Relaxed structures: LaNi8P2

One point defect at a time was put into LaNi8P2: Ni vacancy (next to 9 Ni and 2 P); Ni vacancy (next to 9 Ni and 1 P). The perfect cell has 33 atoms. Its lattice was held, and the atoms relaxed.

LaNi8P2 (C2/m), relaxed in r2SCAN:
{"group": "C2/m", "cell": {"a": 10.922, "b": 3.692, "c": 8.708, "beta": 128.47}, "sites": [["La", "2a", 0, 0, 0], ["Ni", "4i", 0.0395, 0, 0.3921], ["Ni", "4i", 0.1612, 0.5, 0.6297], ["Ni", "4i", 0.1823, 0.5, 0.3618], ["Ni", "4i", 0.2364, 0, 0.885], ["P", "4i", 0.0745, 0.5, 0.7922]]}

LaNi8P2 (C2/m), relaxed in PBEsol:
{"group": "C2/m", "cell": {"a": 10.838, "b": 3.671, "c": 8.652, "beta": 128.19}, "sites": [["La", "2a", 0, 0, 0], ["Ni", "4i", 0.0394, 0, 0.3913], ["Ni", "4i", 0.1611, 0.5, 0.6295], ["Ni", "4i", 0.1823, 0.5, 0.3598], ["Ni", "4i", 0.2369, 0, 0.8842], ["P", "4i", 0.0743, 0.5, 0.7936]]}

LaNi8P2 (C2/m), relaxed in r2SCAN+rVV10:
{"group": "C2/m", "cell": {"a": 10.882, "b": 3.681, "c": 8.674, "beta": 128.42}, "sites": [["La", "2a", 0, 0, 0], ["Ni", "4i", 0.0397, 0, 0.3923], ["Ni", "4i", 0.1612, 0.5, 0.6294], ["Ni", "4i", 0.1824, 0.5, 0.3613], ["Ni", "4i", 0.2366, 0, 0.8844], ["P", "4i", 0.0745, 0.5, 0.7924]]}

A neutral Ni vacancy (next to 9 Ni and 2 P) in LaNi8P2 (C2/m), 33-atom cell, relaxed in r2SCAN:
32
Lattice="-5.4609 -5.5383 0.0323 -5.4609 5.5383 0.0323 5.3773 0 -6.8498" pbc="T T T"
La -0.083 -1.846 -6.795
Ni 2.196 0.005 -6.054
Ni -3.265 1.841 -6.021
Ni -3.182 -1.846 -5.911
P -2.011 3.692 -5.398
P -2.024 -3.678 -5.34
P -2.024 -0.014 -5.34
Ni -0.053 -0.022 -4.354
Ni -3.861 -3.718 -4.27
Ni -5.491 -1.846 -4.323
Ni -3.861 0.026 -4.27
Ni -5.514 1.868 -4.322
Ni -3.835 3.692 -4.27
Ni -7.21 -0.01 -4.103
Ni -1.749 1.856 -4.135
Ni -3.748 -1.846 -2.687
Ni 1.67 -0.012 -2.683
Ni -3.791 1.858 -2.651
Ni -1.726 -3.666 -2.58
Ni -1.726 -0.026 -2.58
Ni -0.072 -1.846 -2.508
Ni -0.048 1.843 -2.461
Ni -1.716 3.692 -2.504
Ni -5.509 0.003 -2.429
P -3.513 -3.688 -1.409
P -3.513 -0.004 -1.409
P -3.543 3.692 -1.372
Ni -2.251 -1.846 -0.788
Ni -2.28 1.856 -0.752
Ni -7.741 -0.01 -0.72
La -0.009 0.01 -0.007
La -5.47 1.836 0.025

A neutral Ni vacancy (next to 9 Ni and 2 P) in LaNi8P2 (C2/m), 33-atom cell, relaxed in PBEsol:
32
Lattice="-5.419 -5.506 0.0215 -5.419 5.506 0.0215 5.3226 0 -6.8207" pbc="T T T"
La -0.093 -1.835 -6.783
Ni 2.159 0.005 -6.028
Ni -3.26 1.83 -6.007
Ni -3.188 -1.835 -5.892
P -1.995 3.671 -5.4
P -2.009 -3.648 -5.331
P -2.009 -0.022 -5.331
Ni -0.049 -0.032 -4.356
Ni -5.448 -1.835 -4.335
Ni -3.848 0.032 -4.267
Ni 1.571 1.804 -4.289
Ni -5.468 1.867 -4.334
Ni -3.807 3.671 -4.265
Ni -7.158 -0.009 -4.112
Ni -1.739 1.845 -4.134
Ni -3.719 -1.835 -2.691
Ni 1.651 -0.013 -2.665
Ni -1.722 -3.64 -2.586
Ni -1.722 -0.031 -2.586
Ni -3.768 1.849 -2.643
Ni -0.084 -1.835 -2.493
Ni -1.711 3.671 -2.5
Ni -5.483 0.004 -2.418
Ni -0.064 1.831 -2.439
P -3.498 -3.667 -1.404
P -3.498 -0.004 -1.404
P -3.529 3.671 -1.359
Ni -2.224 -1.835 -0.798
Ni -2.253 1.845 -0.756
Ni -7.672 -0.01 -0.735
La -0.01 0.013 -0.006
La -5.429 1.823 0.015

A neutral Ni vacancy (next to 9 Ni and 2 P) in LaNi8P2 (C2/m), 33-atom cell, relaxed in r2SCAN+rVV10:
32
Lattice="-5.4408 -5.5214 0.0291 -5.4408 5.5214 0.0291 5.3536 0 -6.8242" pbc="T T T"
La -0.085 -1.84 -6.774
Ni 2.18 0.006 -6.027
Ni -3.261 1.834 -5.998
Ni -3.183 -1.84 -5.889
P -2.005 3.681 -5.383
P -2.016 -3.662 -5.32
P -2.016 -0.019 -5.32
Ni -3.853 -3.708 -4.257
Ni -5.47 -1.84 -4.314
Ni -3.853 0.027 -4.257
Ni -0.049 -0.025 -4.343
Ni -5.49 1.865 -4.314
Ni -3.823 3.681 -4.256
Ni -7.184 -0.01 -4.093
Ni -1.743 1.851 -4.122
Ni -3.732 -1.84 -2.684
Ni 1.662 -0.012 -2.674
Ni -1.723 -3.65 -2.581
Ni -1.723 -0.031 -2.581
Ni -3.779 1.852 -2.645
Ni -0.078 -1.84 -2.501
Ni -1.71 3.681 -2.498
Ni -5.495 0.004 -2.42
Ni -0.054 1.837 -2.449
P -3.502 -3.677 -1.404
P -3.502 -0.004 -1.404
P -3.533 3.681 -1.367
Ni -2.239 -1.84 -0.79
Ni -2.267 1.85 -0.753
Ni -7.707 -0.01 -0.724
La -0.01 0.011 -0.008
La -5.451 1.83 0.021

A neutral Ni vacancy (next to 9 Ni and 1 P) in LaNi8P2 (C2/m), 33-atom cell, relaxed in r2SCAN:
32
Lattice="-5.4609 -5.5383 0.0323 -5.4609 5.5383 0.0323 5.3773 0 -6.8498" pbc="T T T"
Ni -3.264 -1.846 -5.995
Ni 2.154 0.023 -6.032
Ni -3.307 1.823 -5.999
P -2.004 -3.687 -5.389
P -2.004 -0.005 -5.389
P -2.055 3.692 -5.34
Ni -0.023 0.039 -4.387
Ni -5.484 1.807 -4.354
Ni -3.821 -3.691 -4.266
Ni -5.493 -1.846 -4.328
Ni -3.821 -0.001 -4.266
Ni -3.9 3.692 -4.24
Ni -1.659 -1.846 -4.124
Ni -7.231 0.009 -4.088
Ni -1.77 1.837 -4.12
Ni -3.745 -1.846 -2.662
Ni 1.638 -0.034 -2.682
Ni -3.823 1.88 -2.65
Ni -1.694 -3.664 -2.521
Ni -1.694 -0.028 -2.521
Ni -0.034 1.83 -2.474
Ni -1.679 3.692 -2.526
Ni -5.495 0.016 -2.442
P -3.516 -3.71 -1.404
P -3.516 0.018 -1.404
P -3.487 3.692 -1.406
Ni -2.26 1.84 -0.782
Ni -2.36 -1.846 -0.7
Ni -7.721 0.006 -0.75
La -5.464 -1.846 0.018
La -0.021 -0.028 -0.035
La -5.482 1.874 -0.003

A neutral Ni vacancy (next to 9 Ni and 1 P) in LaNi8P2 (C2/m), 33-atom cell, relaxed in PBEsol:
32
Lattice="-5.419 -5.506 0.0215 -5.419 5.506 0.0215 5.3226 0 -6.8207" pbc="T T T"
Ni -3.253 -1.835 -5.983
Ni 2.119 0.022 -6.01
Ni -3.3 1.813 -5.988
P -1.991 -3.665 -5.397
P -1.991 -0.006 -5.397
P -2.043 3.671 -5.327
Ni -0.023 0.05 -4.399
Ni -5.442 1.785 -4.378
Ni -3.793 -3.667 -4.254
Ni -5.454 -1.835 -4.328
Ni -3.793 -0.004 -4.254
Ni -3.891 3.671 -4.238
Ni -1.637 -1.835 -4.129
Ni -7.195 0.016 -4.086
Ni -1.776 1.82 -4.107
Ni -3.71 -1.835 -2.658
Ni 1.593 -0.035 -2.664
Ni -3.826 1.87 -2.642
Ni -1.656 -3.623 -2.506
Ni -1.656 -0.048 -2.506
Ni -0.05 1.829 -2.454
Ni -1.692 3.671 -2.523
Ni -5.469 0.007 -2.433
P -3.492 -3.69 -1.406
P -3.492 0.019 -1.406
P -3.499 3.671 -1.401
Ni -7.657 0.005 -0.778
Ni -2.238 1.831 -0.799
Ni -2.326 -1.835 -0.702
La -5.417 -1.835 -0.003
La -0.018 -0.026 -0.022
La -5.437 1.861 0

A neutral Ni vacancy (next to 9 Ni and 1 P) in LaNi8P2 (C2/m), 33-atom cell, relaxed in r2SCAN+rVV10:
32
Lattice="-5.4408 -5.5214 0.0291 -5.4408 5.5214 0.0291 5.3536 0 -6.8242" pbc="T T T"
Ni -3.256 -1.84 -5.974
Ni 2.138 0.022 -6.008
Ni -3.302 1.818 -5.979
P -1.998 -3.676 -5.378
P -1.998 -0.005 -5.378
P -2.052 3.681 -5.32
Ni -0.023 0.043 -4.378
Ni -3.809 -3.678 -4.25
Ni -5.473 -1.84 -4.316
Ni -3.809 -0.002 -4.25
Ni -5.464 1.797 -4.349
Ni -3.897 3.681 -4.226
Ni -1.644 -1.84 -4.111
Ni -7.211 0.012 -4.074
Ni -1.77 1.829 -4.103
Ni -3.729 -1.84 -2.658
Ni 1.621 -0.033 -2.673
Ni -3.82 1.874 -2.644
Ni -1.676 -3.644 -2.51
Ni -1.676 -0.037 -2.51
Ni -0.04 1.827 -2.463
Ni -1.679 3.681 -2.521
Ni -5.481 0.013 -2.434
P -3.502 -3.699 -1.403
P -3.502 0.018 -1.403
P -3.487 3.681 -1.404
Ni -7.689 0.006 -0.759
Ni -2.248 1.835 -0.789
Ni -2.344 -1.84 -0.701
La -5.442 -1.84 0.011
La -0.021 -0.03 -0.032
La -5.462 1.87 -0.003
